Relaxed surfaces of CeOsSi (P4/nmm)

Miller indices refer to the conventional cell with roughly a = 4.2 Å, c = 6.8 Å. A slab's termination, or an adsorbate's site, needn't be the most stable one. Unless it was free, the lattice is the bulk crystal's, which may come from another functional.

A (001) slab (4 Ce, 4 Os and 4 Si atoms, net moment 0.8 μB), relaxed in r2SCAN:
12
Lattice="4.2154 0 0 0 4.2154 0 0 0 26.8723" pbc="T T F"
Ce 1.054 1.054 7.831
Si 3.162 3.162 8.76
Os 3.162 1.054 9.978
Os 1.054 3.162 9.978
Si 1.054 1.054 11.216
Ce 3.162 3.162 12.199
Ce 1.054 1.054 14.674
Si 3.162 3.162 15.656
Os 3.162 1.054 16.894
Os 1.054 3.162 16.894
Si 1.054 1.054 18.112
Ce 3.162 3.162 19.041

A (201) slab (12 Ce, 12 Os and 12 Si atoms, net moment 0.5 μB), relaxed in r2SCAN:
36
Lattice="4.2154 0 0 0 14.432 0 0 0 28.3908" pbc="T T F"
Si 1.054 5.944 7.685
Os 3.162 6.849 8.349
Ce 1.054 8.739 8.488
Ce 3.162 4.213 9.215
Si 1.054 11.858 9.925
Os 1.054 6.133 10.23
Ce 1.054 0.322 10.372
Os 3.162 12.905 10.461
Si 3.162 7.224 10.713
Si 1.054 4.098 11.603
Ce 3.162 10.354 11.593
Os 3.162 5.201 12.095
Os 1.054 12.471 12.402
Si 3.162 13.577 12.801
Ce 1.054 7.249 12.951
Ce 3.162 2.351 13.226
Si 1.054 10.573 13.895
Os 1.054 4.405 14.033
Os 3.162 11.703 14.358
Si 3.162 5.535 14.496
Ce 1.054 13.756 15.165
Ce 3.162 8.859 15.44
Si 1.054 2.53 15.589
Os 3.162 3.636 15.989
Os 1.054 10.906 16.296
Ce 1.054 5.753 16.797
Si 3.162 12.009 16.787
Si 1.054 8.884 17.678
Os 1.054 3.203 17.929
Ce 3.162 1.353 18.019
Os 3.162 9.974 18.161
Si 3.162 4.249 18.466
Ce 1.054 11.894 19.176
Ce 3.162 7.368 19.903
Os 1.054 9.258 20.041
Si 3.162 10.163 20.705

A (100) slab (12 Ce, 12 Os and 12 Si atoms, net moment 0.1 μB), relaxed in r2SCAN:
36
Lattice="4.2154 0 0 0 13.8026 0 0 0 26.1186" pbc="T T F"
Ce 3.162 1.767 7.487
Ce 3.162 8.684 7.499
Si 3.162 5.726 7.695
Si 3.162 12.616 7.696
Os 1.054 6.827 7.948
Os 1.054 13.726 7.926
Ce 1.054 4.747 9.818
Ce 1.054 11.64 9.82
Os 3.162 0.077 9.929
Si 1.054 1.304 9.908
Os 3.162 6.976 9.941
Si 1.054 8.208 9.928
Os 1.054 0.023 11.996
Ce 3.162 2.226 12.025
Si 3.162 5.691 11.995
Os 1.054 6.92 12.011
Ce 3.162 9.122 12.031
Si 3.162 12.593 11.984
Si 1.054 1.21 14.123
Ce 1.054 4.676 14.094
Os 3.162 6.879 14.123
Si 1.054 8.111 14.134
Ce 1.054 11.582 14.087
Os 3.162 13.784 14.108
Si 3.162 5.598 16.21
Os 1.054 6.825 16.19
Si 3.162 12.496 16.191
Os 1.054 13.728 16.177
Ce 3.162 2.154 16.301
Ce 3.162 9.064 16.299
Os 3.162 0.074 18.17
Os 3.162 6.978 18.192
Si 1.054 1.176 18.424
Si 1.054 8.087 18.423
Ce 1.054 5.135 18.632
Ce 1.054 12.02 18.619

A (103) slab (24 Ce, 24 Os and 24 Si atoms, net moment 1.5 μB), relaxed in r2SCAN:
72
Lattice="4.2154 0 0 0 28.8137 0 0 0 30.8572" pbc="T T F"
Ce 3.162 25.534 8.18
Si 1.054 27.879 8.215
Os 3.162 28.092 9.338
Si 1.054 23.852 9.839
Ce 3.162 21.513 9.92
Si 1.054 9.317 10.131
Ce 3.162 7.004 10.244
Os 1.054 26.28 10.19
Ce 1.054 0.466 10.765
Os 3.162 24.321 10.944
Os 3.162 9.651 11.245
Si 3.162 26.725 11.305
Si 1.054 19.997 11.691
Os 1.054 22.434 11.836
Ce 3.162 17.677 11.867
Si 1.054 5.479 12.027
Ce 3.162 3.167 12.172
Os 1.054 7.908 12.232
Ce 1.054 11.039 12.455
Os 3.162 20.552 12.773
Si 3.162 22.968 12.959
Ce 1.054 25.26 12.998
Os 3.162 5.978 13.115
Si 3.162 8.392 13.291
Si 1.054 16.273 13.681
Ce 3.162 13.985 13.83
Os 1.054 18.7 13.755
Si 1.054 1.737 13.991
Os 1.054 4.157 14.091
Ce 3.162 28.271 14.137
Os 3.162 16.838 14.757
Si 3.162 19.268 14.848
Ce 1.054 21.573 14.78
Os 3.162 2.315 15.104
Ce 1.054 7.007 15.099
Si 3.162 4.73 15.215
Si 1.054 12.588 15.642
Ce 3.162 10.312 15.758
Os 1.054 15.003 15.754
Si 1.054 26.864 16.009
Os 1.054 0.48 16.1
Ce 3.162 24.56 16.077
Ce 1.054 17.861 16.721
Os 3.162 13.161 16.766
Si 3.162 15.581 16.866
Ce 1.054 3.333 17.027
Os 3.162 27.432 17.102
Si 3.162 1.045 17.177
Si 1.054 8.926 17.566
Os 1.054 11.341 17.742
Ce 3.162 20.873 17.859
Si 1.054 23.164 17.898
Os 1.054 25.58 18.084
Ce 3.162 6.28 18.402
Os 3.162 9.41 18.626
Ce 1.054 14.151 18.685
Si 3.162 11.839 18.831
Os 3.162 23.699 19.021
Ce 1.054 28.455 18.99
Si 3.162 26.135 19.166
Os 1.054 7.668 19.612
Si 1.054 19.408 19.552
Os 1.054 21.812 19.913
Ce 3.162 16.853 20.092
Ce 1.054 10.315 20.613
Si 3.162 8.002 20.726
Os 3.162 19.852 20.667
Ce 1.054 24.619 20.937
Si 3.162 22.281 21.018
Os 1.054 18.04 21.519
Si 3.162 18.254 22.642
Ce 1.054 20.598 22.677

A (223) slab (20 Ce, 20 Os and 20 Si atoms, net moment 0.3 μB), relaxed in r2SCAN:
60
Lattice="5.9615 0 0 2.9808 16.4462 0 0 0 28.0063" pbc="T T F"
Ce 5.961 11.757 8.106
Si 2.981 15.882 8.107
Ce 2.981 0.015 8.16
Os 4.391 14.05 8.717
Os 7.532 14.05 8.717
Si 2.981 12.065 8.895
Ce 5.961 6.777 9.021
Si 2.981 6.271 9.294
Ce 5.962 2.205 9.795
Os 1.555 4.627 10.296
Os 4.406 4.627 10.295
Si 2.981 2.569 10.521
Ce 2.981 9.206 10.5
Si 5.961 13.769 10.526
Os 4.486 11.81 10.745
Os 7.437 11.81 10.745
Si 5.961 9.894 11.098
Ce 2.981 14.459 11.1
Si 5.961 4.383 12.134
Ce 5.962 16.439 12.341
Os 1.49 2.519 12.446
Os 4.471 2.519 12.446
Ce 2.981 5.199 12.5
Si 2.981 11.843 12.67
Ce 5.961 7.37 12.878
Si 5.962 0.71 13.014
Os 4.484 9.987 13.061
Os 7.439 9.987 13.061
Ce 5.961 12.687 13.298
Si 2.981 8.197 13.632
Si 2.981 2.696 14.374
Ce 2.981 14.652 14.708
Os 1.478 0.907 14.945
Os 4.484 0.906 14.945
Si 5.961 10.183 14.992
Ce 5.962 3.523 15.128
Si 5.962 15.496 15.336
Ce 2.981 5.694 15.506
Os 4.471 8.374 15.56
Os 7.452 8.374 15.56
Ce 2.981 10.901 15.665
Si 5.962 6.51 15.872
Si 5.962 0.999 16.908
Ce 5.962 12.88 16.906
Os 4.457 15.529 17.261
Os 7.467 15.529 17.261
Ce 2.981 1.687 17.506
Si 2.981 8.324 17.485
Si 2.981 13.571 17.48
Os 1.556 6.266 17.711
Os 4.406 6.266 17.71
Ce 5.962 8.689 18.211
Si 2.981 4.623 18.713
Ce 5.962 4.116 18.985
Si 5.962 15.275 19.111
Os 4.551 13.289 19.289
Os 7.372 13.289 19.289
Ce 2.981 10.878 19.846
Si 5.962 11.457 19.899
Ce 2.981 15.583 19.9

A (221) slab (16 Ce, 16 Os and 16 Si atoms, net moment 0.3 μB), relaxed in r2SCAN:
48
Lattice="5.9615 0 0 2.9808 14.1208 0 0 0 27.2344" pbc="T T F"
Os 7.458 13.215 7.897
Si 2.987 7.953 8.115
Ce 5.97 8.563 8.089
Ce 3.005 11.35 8.436
Si 5.979 11.812 9.112
Ce 2.974 0.924 9.379
Os 1.574 6.502 9.394
Os 4.388 6.498 9.399
Si 5.943 0.172 9.476
Ce 5.962 4.047 9.936
Si 2.982 4.755 10.39
Os 4.458 12.824 10.678
Os 7.471 12.824 10.732
Si 5.962 7.104 11.119
Ce 2.975 8.001 11.292
Ce 5.97 10.342 11.805
Si 2.985 11.312 11.924
Os 1.496 5.469 12.18
Os 4.471 5.468 12.18
Si 5.955 13.742 12.392
Ce 5.948 0.595 12.621
Ce 2.982 3.03 13.06
Si 5.963 3.957 13.345
Os 4.474 12.229 13.608
Os 7.455 12.235 13.626
Si 2.984 6.377 13.906
Ce 5.963 7.305 14.193
Ce 2.998 9.752 14.617
Si 5.974 10.723 14.849
Os 1.488 4.866 15.07
Os 4.475 4.864 15.07
Si 2.981 13.153 15.309
Ce 5.955 14.118 15.437
Ce 5.97 2.33 15.96
Si 2.984 3.231 16.132
Os 4.459 11.648 16.506
Os 7.47 11.648 16.564
Si 5.963 5.578 16.861
Ce 2.984 6.291 17.31
Si 3.006 10.173 17.755
Os 1.41 3.832 17.858
Os 4.557 3.836 17.853
Ce 5.976 9.418 17.86
Si 5.942 12.65 18.131
Ce 2.951 13.095 18.827
Si 5.959 2.379 19.134
Ce 2.976 1.775 19.161
Os 4.468 11.235 19.342

A (210) slab (24 Ce, 24 Os and 24 Si atoms), relaxed in r2SCAN:
72
Lattice="9.426 0 0 0 13.8026 0 0 0 25.9486" pbc="T T F"
Ce 4.1 5.192 7.734
Ce 4.1 12.094 7.734
Si 4.149 1.493 7.903
Si 4.149 8.395 7.903
Os 9.232 6.837 8.077
Os 9.232 13.738 8.077
Ce 7.198 1.922 8.367
Ce 7.198 8.823 8.367
Si 7.122 5.716 8.722
Si 7.122 12.618 8.722
Os 2.324 0.292 8.776
Os 2.324 7.193 8.776
Os 5.223 0.116 9.601
Ce 0.462 4.815 9.579
Os 5.223 7.018 9.601
Ce 0.462 11.717 9.579
Si 0.414 1.4 9.865
Si 0.414 8.301 9.865
Os 7.991 0.046 10.645
Si 3.29 5.799 10.555
Os 7.991 6.947 10.645
Si 3.29 12.7 10.555
Ce 3.297 2.302 10.742
Ce 3.297 9.203 10.742
Ce 6.126 4.694 11.491
Ce 6.126 11.595 11.491
Os 1.413 0.048 11.59
Si 6.125 1.28 11.596
Os 1.413 6.949 11.59
Si 6.125 8.181 11.596
Os 4.252 0.005 12.49
Si 8.943 5.669 12.466
Os 4.252 6.907 12.49
Si 8.943 12.571 12.466
Ce 8.942 2.255 12.616
Ce 8.942 9.156 12.616
Ce 2.369 4.646 13.332
Ce 2.369 11.548 13.332
Si 2.368 1.232 13.482
Os 7.059 6.896 13.459
Si 2.368 8.133 13.482
Os 7.059 13.797 13.459
Si 5.186 5.622 14.353
Os 0.473 6.854 14.359
Si 5.186 12.523 14.353
Os 0.473 13.755 14.359
Ce 5.185 2.208 14.458
Ce 5.185 9.109 14.458
Ce 8.014 4.6 15.206
Ce 8.014 11.501 15.206
Os 3.32 6.855 15.304
Os 3.32 13.757 15.304
Si 8.021 1.102 15.394
Si 8.021 8.004 15.394
Si 1.471 5.502 16.084
Si 1.471 12.403 16.084
Os 6.088 6.785 16.348
Os 6.088 13.686 16.348
Ce 1.424 2.086 16.37
Ce 1.424 8.987 16.37
Si 4.189 1.185 17.227
Os 8.988 6.61 17.173
Si 4.189 8.086 17.227
Os 8.988 13.511 17.173
Ce 4.113 4.979 17.582
Ce 4.113 11.881 17.582
Os 2.079 0.064 17.872
Os 2.079 6.966 17.872
Si 7.163 5.408 18.046
Si 7.163 12.309 18.046
Ce 7.211 1.709 18.215
Ce 7.211 8.61 18.215

A (102) slab (16 Ce, 16 Os and 16 Si atoms, net moment 4.2 μB), relaxed in r2SCAN:
48
Lattice="4.2154 0 0 0 21.7906 0 0 0 29.4923" pbc="T T F"
Si 1.054 3.378 8.086
Ce 3.162 1.084 8.495
Os 3.162 3.819 9.143
Ce 1.054 5.332 10.234
Os 1.054 2.213 10.341
Si 1.054 21.553 10.442
Si 1.054 10.731 10.783
Ce 3.162 19.275 10.929
Si 3.162 2.863 11.333
Ce 3.162 8.454 11.282
Os 3.162 0.424 11.447
Os 3.162 11.167 11.828
Os 1.054 20.521 12.664
Si 1.054 18.119 12.945
Ce 1.054 12.605 13.005
Os 1.054 9.637 13.089
Ce 1.054 1.722 13.252
Si 1.054 7.216 13.282
Ce 3.162 15.852 13.418
Ce 3.162 4.975 13.743
Si 3.162 21.235 13.676
Os 3.162 18.831 13.938
Si 3.162 10.335 14.098
Os 3.162 7.928 14.298
Os 1.054 17.192 15.194
Si 1.054 14.784 15.394
Os 1.054 6.288 15.555
Ce 1.054 20.144 15.75
Si 1.054 3.884 15.816
Ce 1.054 9.267 16.075
Ce 3.162 1.606 16.241
Si 3.162 17.903 16.21
Os 3.162 15.483 16.403
Si 3.162 7 16.547
Ce 3.162 12.514 16.487
Os 3.162 4.598 16.828
Os 1.054 13.953 17.665
Os 1.054 2.904 18.045
Si 1.054 0.465 18.159
Ce 1.054 16.665 18.211
Ce 1.054 5.844 18.563
Si 3.162 14.388 18.709
Si 3.162 3.566 19.05
Os 3.162 1.115 19.151
Ce 3.162 19.787 19.258
Os 1.054 21.3 20.349
Ce 1.054 2.244 20.997
Si 3.162 21.742 21.406

A (203) slab (16 Ce, 16 Os and 16 Si atoms, net moment 4.7 μB), relaxed in r2SCAN:
48
Lattice="4.2154 0 0 0 18.7201 0 0 0 29.6683" pbc="T T F"
Si 1.054 17.643 7.972
Ce 3.162 15.471 8.741
Os 3.162 18.254 8.949
Si 1.054 6.624 9.58
Ce 1.054 1.187 9.783
Ce 3.162 4.522 10.409
Os 1.054 16.884 10.405
Os 3.162 7.285 10.536
Si 1.054 14.487 10.877
Ce 1.054 9.019 11.209
Si 3.162 17.685 11.279
Ce 3.162 12.297 11.667
Os 3.162 15.291 11.769
Os 1.054 5.964 12.036
Si 1.054 3.583 12.558
Si 3.162 6.744 12.883
Os 1.054 13.787 13.221
Ce 3.162 1.426 13.336
Ce 1.054 16.824 13.357
Os 3.162 4.401 13.458
Si 1.054 11.448 13.835
Si 3.162 14.64 14.122
Ce 3.162 9.305 14.621
Os 3.162 12.309 14.735
Os 1.054 2.956 14.933
Ce 1.054 5.96 15.047
Si 1.054 0.625 15.547
Si 3.162 3.818 15.834
Os 1.054 10.865 16.21
Ce 1.054 13.839 16.332
Ce 3.162 17.162 16.311
Os 3.162 1.479 16.447
Si 1.054 8.522 16.785
Si 3.162 11.682 17.11
Os 3.162 9.301 17.633
Os 1.054 18.695 17.899
Ce 1.054 2.968 18.002
Si 1.054 16.301 18.389
Ce 3.162 6.246 18.459
Si 3.162 0.778 18.791
Os 1.054 7.98 19.132
Ce 1.054 10.744 19.259
Os 3.162 17.101 19.263
Ce 3.162 14.078 19.885
Si 3.162 8.641 20.088
Os 1.054 15.731 20.72
Ce 1.054 18.514 20.927
Si 3.162 16.342 21.696

A (211) slab (24 Ce, 24 Os and 24 Si atoms), relaxed in r2SCAN:
72
Lattice="9.426 0 0 1.8852 14.3084 0 0 0 26.2437" pbc="T T F"
Ce 5.199 5.524 7.823
Ce 10.854 12.678 7.823
Os 7.203 0.574 8.351
Os 3.433 7.728 8.351
Si 8.054 6.305 8.566
Si 4.284 13.459 8.566
Si 5.164 1.902 8.743
Si 1.394 9.056 8.743
Ce 8.113 2.917 9.112
Ce 4.343 10.071 9.112
Os 0.608 0.526 9.288
Ce 1.542 6.014 9.317
Os 6.264 7.68 9.288
Ce 7.198 13.169 9.317
Os 3.277 0.954 9.882
Os 8.932 8.108 9.882
Si 1.451 2.5 10.478
Si 4.253 6.953 10.477
Si 7.106 9.654 10.478
Si 9.908 14.107 10.477
Os 6.141 1.319 10.894
Os 2.371 8.473 10.894
Ce 4.244 3.66 11.179
Ce 9.899 10.815 11.179
Ce 7.026 6.313 11.597
Ce 3.256 13.468 11.597
Os 8.967 1.626 11.772
Os 5.197 8.78 11.772
Si 4.228 0.41 12.069
Si 9.884 7.564 12.069
Si 7.082 3.029 12.327
Si 3.311 10.183 12.327
Os 2.356 1.872 12.654
Os 8.012 9.026 12.654
Ce 9.931 4.245 12.873
Ce 6.16 11.399 12.873
Ce 3.266 6.884 13.371
Ce 8.921 14.038 13.371
Os 5.184 2.102 13.589
Os 1.414 9.256 13.589
Si 0.459 0.945 13.917
Si 6.115 8.099 13.917
Si 3.313 3.564 14.175
Si 8.968 10.719 14.175
Os 8 2.348 14.472
Os 4.229 9.502 14.472
Ce 6.17 4.815 14.647
Ce 2.4 11.969 14.647
Ce 3.297 0.314 15.064
Ce 8.953 7.468 15.064
Os 1.4 2.655 15.35
Os 7.055 9.809 15.35
Si 6.09 1.474 15.766
Si 8.944 4.175 15.766
Si 2.32 8.628 15.766
Si 5.173 11.329 15.766
Os 4.264 3.02 16.362
Os 9.92 10.174 16.362
Ce 2.228 5.114 16.926
Ce 7.884 12.268 16.926
Os 6.932 3.448 16.955
Os 3.162 10.602 16.955
Ce 8.854 1.058 17.132
Ce 5.083 8.212 17.132
Si 2.376 2.072 17.501
Si 8.032 9.226 17.501
Si 5.142 4.824 17.678
Si 10.798 11.978 17.678
Os 9.764 3.4 17.892
Os 5.993 10.555 17.892
Ce 7.998 5.605 18.421
Ce 4.227 12.759 18.421
